Relaxed structures from a DFT study of these cases:
- trimethylaluminium adsorbed on amorphous Si3N4 with 4.3 NH2 and 4.3 NH per nm²
- the reaction N-H* + AlMe3 → N-AlMe2* + CH4 (AlMe3 = trimethylaluminium) on amorphous Si3N4 with 4.3 NH2 and 4.3 NH per nm²

They can include metastable forms and reference structures, such as a clean host or a free molecule. Learned potentials proposed many of the starting structures, and made any amorphous part.

A slab (AlC2H33N46Si31), relaxed in r2SCAN+rVV10 with the first 39 atoms held:
113
Lattice="10.7284 0 0 0.5929 10.8538 0 0 0 30" pbc="T T F"
H 2.188 4.547 6
H 5.754 2.33 6.18
H 10.494 4.26 6.169
H 3.997 7.335 6.398
H 6.981 8.052 6.418
H 3.483 2.948 6.589
H 6.258 10.457 6.727
H 5.228 4.858 6.786
Si 1.007 4.578 6.898
H 1.956 8.568 7.009
H 10.335 1.802 7.178
N 3.734 6.919 7.282
Si 5.192 1.868 7.478
N 3.711 2.662 7.536
N 8.811 6.255 7.483
H 2.967 10.382 7.474
N 5.474 0.144 7.553
H 8.732 0.884 7.606
H 11.187 8.916 7.608
N 0.959 6.191 7.706
Si 7.428 7.49 7.714
N 8.138 0.096 7.828
Si 4.791 5.75 7.882
Si 2.231 7.385 7.867
N 10.335 8.554 8.019
N 1.193 3.546 8.276
Si 10.277 6.88 8.401
N 3.258 10.443 8.433
Si 10.619 2.415 8.501
N 6.178 6.616 8.522
Si 6.696 0.455 8.708
N 6.376 2.136 8.84
Si 2.89 3.427 8.774
Si 9.291 9.658 8.783
Si 8.696 4.95 8.914
N 7.897 8.588 8.904
N 9.094 3.269 8.985
N 3.942 4.813 9.137
N 2.371 7.853 9.543
Si 2.265 0.795 9.614
N 0.542 1.137 9.563
Si 3.484 9.26 9.631
Si 7.499 3.029 9.836
N 9.797 5.969 9.782
N 7.275 4.74 9.893
N 3.089 2.255 9.988
N 4.98 8.629 10
Si 6.639 8.918 10.039
Si 6.423 6.198 10.215
N 7.104 10.53 10.346
N 9.646 10.516 10.315
Si 3.918 5.092 10.829
N 3.426 10.561 10.812
Si 10.526 0.261 10.891
Si 1.969 7.06 11.108
N 7.031 7.591 11.101
N 5.012 6.282 11.246
N 2.3 5.34 11.301
Si 10.042 5.74 11.437
N 7.801 2.455 11.454
Si 8.426 10.334 11.512
Si 3.671 2.443 11.608
N 4.646 3.788 11.59
Si 4.709 7.943 11.614
N 0.965 9.683 11.616
N 10.525 4.104 11.772
N 11.112 7.05 11.757
N 3.041 7.994 12.138
N 4.752 1.267 12.244
N 10.485 1.353 12.27
Si 9.445 2.782 12.256
Si 4.389 10.705 12.263
Si 1.444 4.25 12.42
Si 10.64 8.569 12.425
N 8.962 8.858 12.373
Si 6.465 1.778 12.545
N 2.228 2.68 12.547
H 5.097 4.005 12.474
N 8.738 6.026 12.508
Si 7.921 7.506 12.542
N 5.263 9.276 12.592
Si 2.147 9.354 12.837
N 7.396 0.389 12.899
Si 1.292 1.38 13.168
H 8.554 5.31 13.2
N 2.942 10.826 13.322
H 5.775 9.119 13.454
H 7.874 10.679 13.729
N 6.235 2.894 13.811
N 9.074 3.244 13.889
N 0.868 8.798 13.878
N 1.38 4.724 14.049
N 7.034 7.627 14.031
H 6.977 3.503 14.116
H 0.923 5.609 14.232
H 6.376 6.885 14.24
H 9.82 3.763 14.341
H 8.642 2.586 14.523
H 5.474 2.802 14.467
H 0.993 8.089 14.587
H 7.614 7.778 14.847
N 0.889 1.793 14.869
H 10.615 1.748 15.027
H 3.803 2.216 15.29
H 1.313 1.081 15.461
Al 1.643 3.598 15.493
H 4.199 3.864 15.811
C 3.485 3.043 15.938
H 10.139 4.278 16.688
H 3.59 2.69 16.969
C 0.453 4.108 16.985
H 0.785 5.038 17.462
H 0.431 3.356 17.781
